Relaxed point defects in MgHg3S4 (P-43m)

Each is one defect in a periodic cell, named by the atoms that it adds and removes. Nearby atoms may have rearranged, and its site needn't be the most stable one. Unless it was free, the lattice is the bulk crystal's, which may come from another functional.

One interstitial O atom (Hg36Mg12OS48), loosely relaxed in r2SCAN+rVV10:
97
Lattice="5.8302 11.6603 5.8302 5.8302 5.8302 -11.6603 -5.8302 11.6603 -5.8302" pbc="T T T"
S 1.616 19.406 -15.864
Hg 2.768 17.501 -14.706
S 1.413 16.075 -13.086
S 4.369 18.886 -13.118
Hg 2.983 14.602 -11.715
Hg 3.117 8.641 -11.62
Mg 5.854 11.585 -11.628
Mg 0.031 11.681 -11.649
Mg 0.011 17.471 -11.648
Hg 3.037 20.39 -11.585
Mg 5.827 23.325 -11.645
O 6.375 7.251 -11.068
S 1.435 13.124 -10.276
S 7.211 13.094 -10.278
S 4.425 16.108 -10.253
S 1.404 18.926 -10.271
S 7.137 19.002 -10.343
S 4.473 10.192 -10.169
S -1.413 16.096 -10.228
S 4.462 21.942 -10.175
Hg 8.479 17.376 -9.002
Hg 2.947 5.9 -8.838
Hg 2.877 11.653 -8.821
Hg 0.034 14.606 -8.752
Hg 2.915 17.54 -8.759
Hg 2.867 23.371 -8.791
Hg 0 8.765 -8.728
Hg 5.736 14.536 -8.732
Hg 8.725 23.3 -8.749
Hg 5.816 26.199 -8.723
Hg 5.921 20.482 -8.627
Hg 5.842 8.953 -8.342
S -1.381 13.065 -7.255
S 7.192 16.05 -7.261
S 4.415 7.23 -7.209
S 1.429 10.257 -7.228
S 4.378 13.026 -7.229
S 1.437 16.106 -7.24
S 4.448 18.907 -7.242
S 1.423 21.919 -7.244
S 4.411 24.711 -7.221
S 7.335 21.914 -7.133
S 7.383 10.426 -7.05
Hg 3.059 20.526 -5.863
Hg 2.933 2.94 -5.837
Mg 0.011 5.85 -5.798
Hg 2.904 8.748 -5.788
Mg -0.002 11.643 -5.825
Hg 2.935 14.597 -5.824
Hg 8.704 14.569 -5.828
Hg -2.53 14.772 -5.817
Mg 5.827 17.478 -5.823
Mg 0.093 17.57 -5.827
Mg 5.818 11.736 -5.738
S 1.48 19.015 -4.463
S 1.38 7.283 -4.381
S -1.433 10.255 -4.409
S 4.408 10.27 -4.392
S 1.372 13.11 -4.436
S 10.244 16.046 -4.415
S 4.406 16.102 -4.394
S 7.221 18.933 -4.443
S 4.452 21.993 -4.361
S 7.181 13.178 -4.343
S -1.227 16.247 -4.284
Hg 2.828 5.817 -2.916
Hg 5.832 8.762 -2.907
Hg 2.879 11.729 -2.939
Hg 2.856 17.55 -2.938
Hg 0.004 20.419 -2.935
Hg 2.827 23.4 -2.908
Hg -0.055 8.785 -2.847
Hg 0.072 14.569 -2.78
Hg 5.793 14.702 -2.769
Hg 0.022 2.813 -2.746
S 1.469 4.347 -1.35
S -1.378 7.185 -1.382
S 4.435 7.192 -1.446
S 1.415 10.279 -1.405
S 4.405 13.076 -1.391
S 1.473 16.115 -1.353
S 7.299 16.168 -1.383
S -1.382 18.942 -1.38
S 4.439 18.886 -1.412
S 1.429 21.893 -1.413
Hg 2.93 8.7 -0.094
Mg 5.818 11.644 -0.008
Mg -0.045 11.686 -0.049
Hg 2.938 20.374 -0.004
Hg 3.025 14.638 0.097
S 4.39 10.22 1.372
S 7.208 13.102 1.376
S 1.42 18.898 1.421
S 4.511 16.09 1.499
Hg 2.901 5.954 2.894
S 4.201 12.949 4.201
Mg 5.621 11.57 5.621

One interstitial Co atom (CoHg18Mg6S24, charge +3, atomic moments summing to 3.5 μB), relaxed in r2SCAN+rVV10:
49
Lattice="-5.8302 -5.8302 5.8302 -5.8302 5.8302 5.8302 -5.8302 0 -11.6603" pbc="T T T"
S -7.225 1.322 -7.339
Hg -8.752 -2.612 -5.83
Mg -11.647 0.012 -5.839
Mg -5.846 0.011 -5.819
Hg -8.74 2.606 -5.84
S -10.097 -4.531 -4.505
S -12.998 -1.505 -4.49
S -7.176 -1.411 -4.37
S -10.255 1.324 -4.33
Hg -11.524 3.097 -3.155
Hg -3.016 0.011 -2.931
Hg -8.625 -0.022 -2.844
Hg -5.592 2.76 -2.758
Hg -11.764 -2.771 -2.73
S -4.494 -1.386 -1.453
S -10.174 -1.418 -1.408
S -7.244 1.483 -1.391
S -15.924 -1.319 -1.301
S -13.227 1.301 -1.309
S -10.329 4.325 -1.346
Hg -8.642 -2.85 0.049
Co -14.577 0 0.003
Mg -11.56 -0.007 -0.001
Mg -5.83 0.038 -0.003
Mg -0.107 0.009 0.001
Hg -8.716 2.933 0.085
S -10.247 -4.362 1.328
S -13.235 -1.326 1.31
S -7.171 -1.385 1.443
S -1.498 -1.41 1.395
S -10.179 1.371 1.418
S -4.406 1.478 1.381
S -7.249 4.497 1.439
Hg -6.067 2.748 2.734
Hg -5.894 -3.007 2.926
Hg -8.638 0.008 2.933
Hg -3.039 -0.024 2.856
Hg -11.587 2.826 2.873
Hg -14.577 -0.054 3.244
S -7.308 -4.446 4.401
S -4.494 -1.413 4.368
S -10.251 -1.326 4.386
S -13.039 1.451 4.434
S -7.235 1.47 4.495
Hg -8.78 -2.886 5.727
Mg -11.658 0.022 5.838
Hg -8.851 2.976 5.758
S -10.257 1.442 7.227
Hg -8.717 -0.05 8.444

One interstitial Co atom (CoHg18Mg6S24, charge +1, atomic moments summing to 1.9 μB), relaxed in r2SCAN+rVV10:
49
Lattice="-5.8302 -5.8302 5.8302 -5.8302 5.8302 5.8302 -5.8302 0 -11.6603" pbc="T T T"
S -7.268 1.39 -7.246
Hg -8.826 -2.638 -5.795
Mg -11.669 0.022 -5.805
Mg -5.825 0.038 -5.821
Hg -8.808 2.829 -5.812
S -10.398 -4.429 -4.397
S -7.183 -1.384 -4.39
S -4.471 1.498 -4.421
S -10.29 1.407 -4.338
Hg -3.026 0.026 -2.929
Hg -8.673 0.061 -2.907
Hg -11.689 2.968 -2.876
Hg -11.763 -2.761 -2.735
S -7.183 1.487 -1.453
S -10.088 -1.453 -1.431
S -16.062 -1.398 -1.397
S -4.464 -1.422 -1.43
S -13.077 1.31 -1.304
S -10.268 4.343 -1.299
Mg -11.482 -0.05 -0.048
Mg -5.833 0.02 -0.025
Hg -8.645 -2.947 0.086
Hg -8.636 2.858 0.091
Co -14.385 0.567 0.561
S -13.104 -1.318 1.28
S -7.176 -1.402 1.435
S -10.179 1.366 1.427
S -4.473 1.452 1.407
S -7.262 4.479 1.446
Hg -2.937 0.051 2.832
Hg -11.627 -2.754 2.924
Hg -11.629 2.845 2.858
Hg -5.846 2.973 2.933
Hg -5.848 -2.988 2.958
Hg -8.63 0.004 2.951
Hg -14.654 -0.003 3.186
S -7.29 -4.456 4.417
S -10.21 -1.347 4.436
S -4.464 -1.349 4.371
S -13.012 1.41 4.442
S -7.216 1.456 4.457
Hg -8.77 -2.945 5.814
Hg -8.815 2.909 5.798
Mg -5.907 5.766 5.818
Mg -11.636 -0.002 5.875
S -7.233 -1.447 7.214
S -10.235 1.407 7.277
S -7.293 4.368 7.263
Hg -8.701 -0.012 8.7

One interstitial Co atom (CoHg18Mg6S24, charge -1), loosely relaxed in r2SCAN+rVV10:
49
Lattice="-5.8302 -5.8302 5.8302 -5.8302 5.8302 5.8302 -5.8302 0 -11.6603" pbc="T T T"
S -10.171 -1.269 -7.297
S -7.187 1.461 -7.273
Mg -11.582 0.058 -5.783
Mg -5.764 0.171 -5.76
Hg -8.766 2.943 -5.817
Hg -8.575 -2.466 -5.75
S -10.357 -4.2 -4.945
S -12.898 -1.464 -4.396
S -13.033 4.414 -4.436
S -6.998 -1.273 -4.258
S -10.272 1.537 -4.325
Hg -8.637 0.169 -2.965
Hg -11.364 -3.071 -2.889
Hg -3.385 -0.019 -2.923
Hg -11.987 2.839 -2.724
S -4.715 -1.608 -1.568
S -9.885 -1.554 -1.527
S -7.166 1.569 -1.407
S -13.126 1.141 -1.222
S -10.441 4.25 -1.166
Mg -11.255 -0.094 -0.22
Mg -5.802 -0.013 -0.078
Hg -8.323 -2.92 0.143
Hg -8.574 3.029 0.164
Co -14.22 0.639 0.862
S -12.936 -1.244 1.08
S -4.385 1.454 1.289
S -10.273 -4.136 1.423
S -10.129 1.372 1.351
S -7.099 -1.293 1.569
S -7.238 4.528 1.627
Hg -12.502 1.927 2.346
Hg -2.846 0.14 2.798
Hg -11.781 -2.546 2.935
Hg -15.11 -0.313 2.929
Hg -5.898 2.734 2.863
Hg -8.771 0.083 3.02
Hg -5.764 -2.99 3.059
S -7.356 -4.532 4.29
S -4.423 4.33 4.316
S -10.198 -1.361 4.549
S -13.153 1.11 4.643
S -7.253 1.454 4.555
Hg -8.88 3.169 5.724
Mg -5.867 5.748 5.654
Hg -8.532 -2.885 5.785
Mg -11.555 0.023 6.038
S -10.105 1.49 7.327
Hg -8.683 -0.135 8.664

One interstitial Co atom (CoHg18Mg6S24, charge -3), loosely relaxed in r2SCAN+rVV10:
49
Lattice="-5.8302 -5.8302 5.8302 -5.8302 5.8302 5.8302 -5.8302 0 -11.6603" pbc="T T T"
S -7.026 1.106 -7.473
Hg -9.249 2.21 -6.793
Hg -8.609 -2.273 -6.032
Mg -5.849 0.19 -5.531
S -10.289 -4.039 -4.779
S -10.336 1.494 -4.603
S -13 -1.465 -4.366
S -7.256 -1.287 -4.19
Hg -3.145 -0.027 -3.254
Hg -8.849 0.39 -2.99
Hg -9.68 5.099 -2.816
Hg -11.357 -3.004 -2.74
Hg -11.774 2.6 -2.41
S -4.485 -1.514 -1.617
S -7.152 1.559 -1.513
S -10.081 -1.325 -1.421
S -15.601 -0.952 -0.717
S -13.528 1.176 -0.685
S -10.219 4.344 -0.507
Mg -5.875 -0.078 -0.24
Hg -8.673 -3.129 -0.08
Mg -11.595 -0.088 0.007
Hg -8.426 2.744 0.27
Co -14.65 0.099 0.866
S -13.18 -1.636 0.991
S -4.474 1.338 1.118
S -7.2 -1.467 1.272
S -10.185 1.248 1.469
S -10.377 -4.046 1.58
S -7.038 4.45 1.634
Hg -2.849 -0.079 2.404
Hg -5.688 -2.957 2.835
Hg -8.647 -0.197 2.938
Hg -11.795 2.628 2.867
Hg -11.882 -2.08 2.958
Hg -5.319 3.124 3.071
S -7.317 -4.386 4.155
S -4.46 -1.177 4.17
S -13.19 1.143 4.329
S -7.19 1.352 4.261
S -10.218 -1.368 4.603
Hg -8.571 3.011 5.544
Mg -5.945 -5.582 5.745
Mg -5.91 -0.005 5.803
Hg -8.556 -3.012 5.878
Mg -11.66 0.106 5.914
S -7.065 4.37 7.017
S -10.073 1.487 7.135
Hg -8.794 -0.097 8.751

One interstitial Co atom (CoHg18Mg6S24, charge -2, atomic moments summing to 1 μB), loosely relaxed in r2SCAN+rVV10:
49
Lattice="-5.8302 -5.8302 5.8302 -5.8302 5.8302 5.8302 -5.8302 0 -11.6603" pbc="T T T"
S -7.233 1.297 -7.289
S -10.175 -1.33 -7.246
Hg -9.528 2.517 -6.669
Hg -8.582 -2.884 -5.947
Mg -11.73 -0.117 -5.753
Mg -5.885 0.056 -5.683
S -10.387 -4.08 -4.511
S -10.36 1.433 -4.454
S -13.089 -1.575 -4.355
S -7.267 -1.399 -4.323
S -4.59 1.606 -4.326
Hg -3.157 -0.055 -3.135
Hg -8.736 0.233 -2.986
Hg -11.677 3.065 -2.877
Hg -11.534 -2.857 -2.536
S -4.433 -1.585 -1.556
S -7.072 1.545 -1.594
S -13.01 1.4 -1.526
S -10.012 -1.319 -1.346
S -10.374 4.148 -0.898
S -15.546 -0.677 -0.754
Mg -5.882 -0.134 -0.26
Mg -11.556 0.072 -0.094
Hg -8.67 -3.169 0.033
Hg -8.364 2.654 0.211
S -13.139 -1.431 0.935
Co -14.486 0.321 0.913
S -4.466 1.195 1.146
S -7.219 -1.463 1.314
S -10.166 1.334 1.453
S -7.134 4.412 1.552
Hg -2.917 0.016 2.718
Hg -11.801 -2.018 2.837
Hg -8.677 -0.153 2.947
Hg -11.818 2.683 2.866
Hg -5.733 -2.823 2.953
Hg -5.421 3.037 2.992
Hg -15.166 -0.489 3.083
S -7.289 -4.438 4.172
S -13.132 1.19 4.387
S -7.175 1.258 4.369
S -10.212 -1.416 4.59
Hg -8.614 2.834 5.633
Mg -5.935 -5.567 5.828
Hg -8.647 -3.127 5.842
Mg -11.652 0.055 5.921
S -7.187 4.42 7.106
S -10.199 1.504 7.206
Hg -8.91 -0.18 8.615

One interstitial Co atom (CoHg18Mg6S24, atomic moments summing to 1.2 μB), loosely relaxed in r2SCAN+rVV10:
49
Lattice="-5.8302 -5.8302 5.8302 -5.8302 5.8302 5.8302 -5.8302 0 -11.6603" pbc="T T T"
S -7.234 1.457 -7.239
Hg -8.804 -2.638 -5.777
Mg -11.668 0.073 -5.761
Mg -5.751 0.131 -5.821
Hg -8.859 2.824 -5.832
S -13.015 -1.496 -4.47
S -10.5 -4.589 -4.431
S -7.114 -1.235 -4.381
S -10.336 1.494 -4.283
Hg -3.117 0.038 -2.955
Hg -8.672 0.153 -2.943
Hg -11.579 -2.834 -2.824
Hg -11.839 2.943 -2.653
S -9.966 -1.5 -1.466
S -4.502 -1.462 -1.465
S -13.039 1.093 -1.363
S -7.166 1.503 -1.404
S -10.244 4.388 -1.295
Mg -11.406 -0.157 -0.094
Mg -5.806 0.002 -0.027
Hg -8.556 -2.97 0.148
Hg -8.675 2.864 0.109
Co -14.295 0.759 0.558
S -13.114 -1.294 1.207
S -10.204 1.337 1.416
S -4.437 1.439 1.391
S -10.306 -4.222 1.458
S -7.122 -1.395 1.481
S -7.284 4.481 1.469
Hg -2.836 0.1 2.822
Hg -11.775 2.813 2.771
Hg -11.819 -2.606 2.939
Hg -5.892 2.893 2.894
Hg -8.666 -0.021 2.954
Hg -5.752 -2.92 3.101
Hg -14.711 0.075 3.091
S -7.279 -4.501 4.37
S -4.423 -1.214 4.403
S -4.439 4.385 4.387
S -10.213 -1.368 4.471
S -12.995 1.366 4.456
S -7.255 1.446 4.475
Hg -8.718 -2.978 5.77
Hg -8.878 2.912 5.796
Mg -5.964 5.663 5.786
Mg -11.623 -0.011 5.918
S -10.26 1.417 7.325
S -7.316 4.294 7.285
Hg -8.733 -0.129 8.633

One interstitial Co atom (CoHg18Mg6S24, charge +2, atomic moments summing to 2.7 μB), relaxed in r2SCAN+rVV10:
49
Lattice="-5.8302 -5.8302 5.8302 -5.8302 5.8302 5.8302 -5.8302 0 -11.6603" pbc="T T T"
S -7.221 1.337 -7.322
Hg -8.742 -2.692 -5.84
Mg -11.645 0 -5.836
Mg -5.845 0.004 -5.821
Hg -8.756 2.653 -5.846
S -10.164 -4.5 -4.476
S -7.2 -1.4 -4.377
S -10.262 1.331 -4.341
Hg -11.587 3.006 -3.04
Hg -3.025 0.026 -2.936
Hg -11.725 -2.819 -2.8
Hg -8.662 -0.019 -2.844
S -10.193 -1.432 -1.406
S -4.486 -1.389 -1.444
S -7.231 1.48 -1.411
S -15.962 -1.333 -1.322
S -13.155 1.326 -1.349
S -10.31 4.327 -1.332
Hg -8.65 -2.867 0.039
Co -14.578 0.029 0.007
Mg -11.565 -0.007 0.004
Mg -5.828 0.045 -0.003
Mg -0.096 -0.005 0.006
Hg -8.696 2.916 0.082
S -10.263 -4.359 1.34
S -13.188 -1.344 1.326
S -7.176 -1.388 1.436
S -1.469 -1.437 1.409
S -10.184 1.38 1.431
S -4.413 1.473 1.4
S -7.245 4.498 1.442
Hg -5.987 2.833 2.804
Hg -5.863 -2.99 2.933
Hg -8.631 0.021 2.94
Hg -2.991 -0.021 2.852
Hg -11.621 2.843 2.873
Hg -11.523 -2.966 2.981
Hg -14.603 -0.056 3.174
S -7.294 -4.45 4.394
S -4.466 -1.402 4.372
S -10.249 -1.335 4.381
S -13.054 1.433 4.428
S -7.218 1.472 4.488
Hg -8.789 -2.912 5.724
Mg -11.658 0.02 5.83
Hg -8.836 2.97 5.776
S -7.185 -1.505 7.159
S -10.253 1.431 7.223
Hg -8.713 -0.057 8.491

One interstitial Co atom (CoHg18Mg6S24, charge +4, atomic moments summing to 4.2 μB), loosely relaxed in r2SCAN+rVV10:
49
Lattice="-5.8302 -5.8302 5.8302 -5.8302 5.8302 5.8302 -5.8302 0 -11.6603" pbc="T T T"
S -7.234 1.308 -7.353
Hg -8.744 -2.46 -5.841
Mg -11.639 0.006 -5.845
Mg -5.853 0.008 -5.818
Hg -8.742 2.56 -5.837
S -10.055 -4.548 -4.559
S -12.978 -1.524 -4.489
S -7.146 -1.428 -4.335
S -10.255 1.313 -4.319
Hg -11.498 3.127 -3.19
Hg -3.045 -0.004 -2.944
Hg -8.611 -0.022 -2.831
Hg -5.554 2.744 -2.731
Hg -11.813 -2.706 -2.64
S -10.155 -1.412 -1.386
S -4.5 -1.383 -1.443
S -7.24 1.493 -1.393
S -15.899 -1.303 -1.296
S -13.268 1.284 -1.273
S -10.341 4.306 -1.34
Co -14.576 0.006 0.001
Mg -11.527 0 0.018
Mg -5.833 0.046 0
Mg -0.136 -0.005 -0.019
Hg -8.629 -2.866 0.077
Hg -8.687 2.943 0.095
S -10.257 -4.363 1.322
S -13.256 -1.303 1.293
S -7.159 -1.39 1.442
S -1.504 -1.422 1.385
S -10.158 1.383 1.422
S -4.413 1.496 1.377
S -7.245 4.51 1.451
Hg -6.092 2.734 2.727
Hg -3.053 -0.025 2.815
Hg -5.933 -3.048 2.916
Hg -8.617 0.001 2.924
Hg -11.554 2.794 2.908
Hg -14.608 -0.05 3.283
S -4.52 -1.425 4.326
S -7.333 -4.457 4.401
S -10.239 -1.314 4.379
S -13.049 1.445 4.432
S -7.232 1.464 4.501
Hg -8.787 -2.881 5.721
Hg -8.858 2.962 5.735
Mg -11.658 0.013 5.832
S -10.262 1.447 7.225
Hg -8.711 -0.053 8.382

One interstitial Fe atom (FeHg18Mg6S24, charge +2, atomic moments summing to 3.7 μB), relaxed in r2SCAN+rVV10:
49
Lattice="-5.8302 -5.8302 5.8302 -5.8302 5.8302 5.8302 -5.8302 0 -11.6603" pbc="T T T"
S -7.23 1.365 -7.286
Hg -8.728 -2.643 -5.833
Mg -11.653 0.026 -5.804
Mg -5.835 0.037 -5.792
Hg -8.753 2.677 -5.797
S -13.019 -1.472 -4.453
S -10.17 -4.442 -4.442
S -7.184 -1.382 -4.355
S -10.27 1.363 -4.312
Hg -11.604 3.012 -2.973
Hg -3.011 0.045 -2.912
Hg -8.651 0.008 -2.842
Hg -11.732 -2.775 -2.735
S -10.181 -1.389 -1.377
S -4.472 -1.362 -1.41
S -7.233 1.499 -1.385
S -15.988 -1.336 -1.321
S -13.144 1.368 -1.337
S -10.299 4.369 -1.312
Fe -14.603 0.028 0.042
Mg -11.577 0.019 0.029
Mg -0.094 0.022 0.041
Mg -5.828 0.067 0.023
Hg -8.646 -2.843 0.061
Hg -8.689 2.951 0.104
S -10.252 -4.333 1.371
S -1.456 -1.41 1.449
S -13.159 -1.346 1.372
S -10.191 1.415 1.442
S -4.412 1.499 1.417
S -7.177 -1.363 1.461
S -7.235 4.518 1.469
Hg -5.969 2.86 2.844
Hg -2.995 0.013 2.868
Hg -8.646 0.051 2.945
Hg -11.602 2.871 2.918
Hg -11.508 -2.955 3.026
Hg -5.869 -2.959 2.963
Hg -14.598 -0.027 3.179
S -7.288 -4.425 4.428
S -4.469 -1.369 4.399
S -10.24 -1.307 4.411
S -13.055 1.455 4.446
S -7.223 1.486 4.506
Hg -8.778 -2.88 5.756
Hg -8.809 2.997 5.804
Mg -11.657 0.045 5.853
S -10.259 1.468 7.246
Hg -8.72 -0.004 8.515

One interstitial Fe atom (FeHg18Mg6S24, charge +4, atomic moments summing to 3.6 μB), relaxed in r2SCAN+rVV10:
49
Lattice="-5.8302 -5.8302 5.8302 -5.8302 5.8302 5.8302 -5.8302 0 -11.6603" pbc="T T T"
S -7.292 1.378 -7.282
S -10.234 -1.438 -7.213
Hg -8.76 -2.856 -5.815
Mg -11.585 0.005 -5.818
Mg -5.925 0.007 -5.805
Hg -8.757 2.789 -5.822
S -10.118 -4.708 -4.461
S -12.915 -1.577 -4.493
S -7.272 -1.447 -4.419
S -10.219 1.387 -4.35
Hg -11.5 3.173 -3.261
Hg -3.057 0.022 -2.993
Hg -8.622 0.007 -2.889
Hg -5.505 2.76 -2.685
Hg -11.831 -2.66 -2.515
S -4.501 -1.346 -1.457
S -7.174 -4.31 -1.405
S -10.109 -1.379 -1.368
S -15.922 -1.175 -1.362
S -7.231 1.48 -1.418
S -13.224 1.12 -1.343
S -10.416 4.258 -1.295
Fe -14.585 -0.018 0.013
Mg -5.841 0.047 0.012
Mg -0.208 0.005 -0.029
Hg -8.613 -2.855 0.115
Mg -11.471 0.008 0.059
Hg -8.692 2.869 0.087
S -10.307 -4.338 1.301
S -1.562 -1.393 1.398
S -13.247 -1.179 1.386
S -4.441 1.479 1.433
S -7.274 4.513 1.41
S -7.174 -1.352 1.48
S -10.156 1.394 1.495
Hg -6.16 2.746 2.716
Hg -11.586 2.942 2.815
Hg -3.052 0.002 2.9
Hg -5.914 -2.889 3.045
Hg -8.616 0.021 3.007
Hg -14.631 -0.038 3.584
S -7.348 -4.44 4.359
S -10.224 -1.309 4.456
S -7.2 1.485 4.557
Hg -8.889 2.978 5.726
Hg -8.798 -2.956 5.766
Mg -11.669 0.064 5.848
S -10.329 1.528 7.259
Hg -8.705 -0.034 8.088

One interstitial Fe atom (FeHg18Mg6S24, atomic moments summing to 2.1 μB), relaxed in r2SCAN+rVV10:
49
Lattice="-5.8302 -5.8302 5.8302 -5.8302 5.8302 5.8302 -5.8302 0 -11.6603" pbc="T T T"
S -7.218 1.423 -7.271
Hg -8.824 2.798 -5.852
Hg -8.81 -2.648 -5.78
Mg -11.657 0.041 -5.793
Mg -5.773 0.091 -5.829
S -10.542 -4.506 -4.561
S -13.016 -1.475 -4.459
S -7.122 -1.3 -4.39
S -10.3 1.445 -4.323
Hg -3.088 0.022 -2.977
Hg -8.644 0.111 -2.936
Hg -11.566 -2.861 -2.847
Hg -11.762 2.915 -2.743
S -9.985 -1.49 -1.474
S -4.481 -1.459 -1.472
S -7.147 1.509 -1.447
S -13.05 1.176 -1.318
S -10.255 4.351 -1.28
Mg -11.394 -0.11 -0.106
Mg -5.806 0.005 -0.053
Hg -8.567 -2.952 0.121
Hg -8.64 2.856 0.084
Fe -14.344 0.675 0.637
S -13.081 -1.323 1.14
S -10.299 -4.26 1.421
S -10.177 1.349 1.414
S -4.429 1.429 1.364
S -7.127 -1.381 1.463
S -7.26 4.468 1.453
Hg -2.839 0.083 2.797
Hg -11.738 2.791 2.813
Hg -11.746 -2.634 2.871
Hg -5.858 2.89 2.883
Hg -5.771 -2.934 3.043
Hg -8.653 -0.013 2.955
Hg -14.699 0.019 3.116
S -7.3 -4.483 4.342
S -10.211 -1.374 4.448
S -4.405 -1.259 4.373
S -4.419 4.369 4.369
S -12.974 1.382 4.497
S -7.233 1.443 4.464
Mg -5.974 5.661 5.718
Hg -8.71 -2.953 5.782
Hg -8.853 2.908 5.79
Mg -11.6 -0.014 5.911
S -10.226 1.409 7.317
S -7.287 4.299 7.258
Hg -8.696 -0.088 8.667

One interstitial Fe atom (FeHg18Mg6S24, charge -2, atomic moments summing to 3.6 μB), relaxed in r2SCAN+rVV10:
49
Lattice="-5.8302 -5.8302 5.8302 -5.8302 5.8302 5.8302 -5.8302 0 -11.6603" pbc="T T T"
Hg -8.595 0.006 -8.643
S -6.952 1.64 -7.624
S -10.231 4.364 -7.254
Mg -5.588 0.32 -6.07
Hg -8.673 2.608 -6.127
Hg -9.028 -2.55 -5.267
S -7.122 -0.76 -4.575
S -10.359 1.593 -4.488
S -13.06 -1.263 -4.373
S -10.179 -5.236 -4.121
Hg -10.986 -2.392 -3.25
Hg -2.879 0.092 -3.007
Fe -8.756 -4.038 -2.913
Hg -8.737 0.309 -2.921
Hg -8.747 4.479 -2.91
Hg -14.603 0.083 -2.844
Hg -11.994 2.785 -2.824
Hg -6.514 -2.406 -2.577
S -4.44 -1.252 -1.48
S -10.364 -0.743 -1.259
S -7.134 1.598 -1.34
S -10.428 4.089 -1.203
S -13.466 1.621 -1.142
Hg -8.465 -2.533 -0.557
Mg -5.779 0.11 0.038
Mg -11.905 0.319 0.238
Hg -8.831 2.602 0.298
S -9.862 -4.2 1.138
S -12.904 -1.736 1.208
S -7.213 -1.313 1.42
S -7.261 4.354 1.423
S -4.334 1.419 1.477
S -10.546 1.63 1.803
Hg -11.329 -3.037 2.823
Hg -8.878 0.005 2.805
Hg -5.814 -2.845 2.921
Hg -5.827 2.905 2.916
S -13.176 0.599 4.148
S -4.431 -1.308 4.421
S -7.328 1.426 4.356
S -7.142 -4.438 4.457
S -10.115 -1.509 4.471
Hg -8.919 2.898 5.686
Mg -11.643 -0.165 5.814
Mg -5.884 0.11 5.788
Mg -5.855 5.666 5.847
Hg -8.59 -2.947 5.954
S -10.347 1.392 7.195
S -7.381 4.311 7.184

One interstitial Fe atom (FeHg18Mg6S24, charge -4, atomic moments summing to 3.6 μB), relaxed in r2SCAN+rVV10:
49
Lattice="-5.8302 -5.8302 5.8302 -5.8302 5.8302 5.8302 -5.8302 0 -11.6603" pbc="T T T"
Hg -8.602 -0.084 -8.533
S -6.988 1.689 -7.748
S -10.237 -1.408 -7.144
Mg -5.516 0.432 -6.218
Hg -8.649 2.66 -6.224
Mg -11.653 5.657 -5.735
Hg -8.696 -2.67 -5.165
S -7.097 -0.451 -4.658
S -10.354 1.647 -4.578
S -12.983 -1.294 -4.37
S -10.362 -5.348 -3.866
Hg -10.805 -2.31 -3.193
Fe -8.765 -4.066 -2.891
Hg -2.886 0.059 -2.903
Hg -8.711 0.382 -2.943
Hg -11.974 2.711 -2.88
Hg -8.747 4.416 -2.923
Hg -6.687 -2.346 -2.64
S -4.525 -1.275 -1.485
S -7.127 1.659 -1.263
S -10.352 -0.393 -1.195
S -13.484 1.573 -1.243
S -10.446 4.06 -1.177
Hg -8.764 -2.585 -0.649
Mg -5.802 0.109 0.058
Mg -11.97 0.428 0.355
Hg -8.88 2.625 0.371
S -9.839 -4.238 1.214
S -12.877 -1.757 1.17
S -7.234 -1.395 1.344
S -4.318 1.379 1.496
S -7.251 4.371 1.461
S -10.529 1.667 1.931
Hg -8.87 -0.067 2.719
Hg -11.33 -3.098 2.868
Hg -5.813 -2.802 2.929
Hg -5.825 2.857 2.922
S -13.032 0.485 3.951
S -7.342 1.39 4.353
S -7.093 -4.456 4.493
S -10.072 -1.528 4.496
Hg -8.963 2.89 5.656
Mg -11.685 -0.194 5.763
Mg -5.86 0.098 5.773
Hg -8.55 -2.964 5.985
S -10.416 1.385 7.153
S -7.43 4.29 7.167
Hg -8.775 0.06 8.687
S -10.259 -1.418 10.203

One interstitial Fe atom (FeHg18Mg6S24, charge -3, atomic moments summing to 1.4 μB), loosely relaxed in r2SCAN+rVV10:
49
Lattice="-5.8302 -5.8302 5.8302 -5.8302 5.8302 5.8302 -5.8302 0 -11.6603" pbc="T T T"
S -7.231 1.516 -7.316
Hg -8.385 -2.011 -6.4
Mg -11.469 -5.681 -5.772
Mg -5.772 0.29 -5.732
Hg -8.973 2.192 -5.706
S -9.689 -3.947 -5.296
S -12.869 -1.674 -4.471
S -12.964 4.486 -4.479
S -7.177 -1.044 -4.255
S -10.708 1.614 -4.014
Hg -9.659 5.205 -3.284
Hg -11.154 -3.714 -3.155
Hg -6.199 -3.066 -3.067
Hg -3.085 0.005 -3.038
Hg -9.009 0.096 -2.857
Hg -12.306 2.855 -2.252
S -10.039 -1.759 -1.538
S -4.593 -1.424 -1.528
S -13.01 0.522 -1.374
S -7.336 1.447 -1.345
S -15.788 -1.285 -1.232
S -10.373 4.357 -1.042
Hg -8.398 -3.05 -0.044
Mg -11.297 -0.432 -0.002
Mg -5.857 0.02 -0.028
Hg -8.611 3.005 0.225
Fe -14.412 -0.023 0.3
S -12.98 -1.689 1.177
S -4.517 1.561 1.284
S -10.29 1.354 1.358
S -10.22 -4.121 1.513
S -7.133 -1.441 1.452
S -7.113 4.506 1.56
Hg -2.804 0.238 2.575
Hg -8.681 0.035 2.823
Hg -11.839 -2.665 3.179
Hg -5.684 -2.846 3.291
Hg -5.682 2.966 3.268
S -4.641 -0.789 4.23
S -13.156 1.112 4.261
S -7.209 -4.533 4.374
S -10.191 -1.282 4.498
S -7.422 1.479 4.512
Hg -8.665 -2.93 5.705
Hg -8.839 3.173 5.819
Mg -11.65 0.131 5.878
Mg -6.013 0.149 5.994
S -10.251 1.542 7.334
Hg -8.773 -0.28 8.294
